Relaxed structures from a DFT study of gaseous SiEtCl2; name: dichloro(ethyl)silicon

They can include metastable forms and fragments. An ion may have rearranged or come apart. Learned potentials proposed many of the starting structures.

The neutral form of SiEtCl2 (2 C, 2 Cl, 5 H and 1 Si atoms, doublet), relaxed in ωB97X-D3(BJ):
10
pbc="F F F"
Si 1.552 -0.232 0.669
C -0.976 0.28 -0.532
C -0.26 -0.653 0.453
H -0.93 1.317 -0.193
H -2.028 0.002 -0.629
H -0.52 0.23 -1.523
H -0.314 -1.694 0.118
H -0.724 -0.611 1.443
Cl 1.71 1.702 1.354
Cl 2.488 -0.342 -1.16

The cation of SiEtCl2 (2 C, 2 Cl, 5 H and 1 Si atoms, charge +1, singlet), relaxed in ωB97X-D3(BJ):
10
pbc="F F F"
Si 1.308 -0.348 0.726
C -0.848 0.51 -0.898
C -0.477 -0.285 0.362
H -0.544 1.555 -0.817
H -1.93 0.482 -1.028
H -0.389 0.084 -1.791
H -0.801 -1.334 0.307
H -0.95 0.114 1.27
Cl 1.996 -1.277 2.306
Cl 2.635 0.5 -0.437

The anion of SiEtCl2 (2 C, 2 Cl, 5 H and 1 Si atoms, charge -1, singlet), relaxed in ωB97X-D3(BJ):
10
pbc="F F F"
Si 1.792 -0.436 0.423
C -1.025 0.303 -0.284
C -0.124 -0.654 0.493
H -0.862 1.333 0.044
H -2.091 0.069 -0.156
H -0.794 0.263 -1.351
H -0.303 -1.69 0.171
H -0.372 -0.624 1.564
Cl 1.823 1.734 0.882
Cl 1.956 -0.298 -1.785
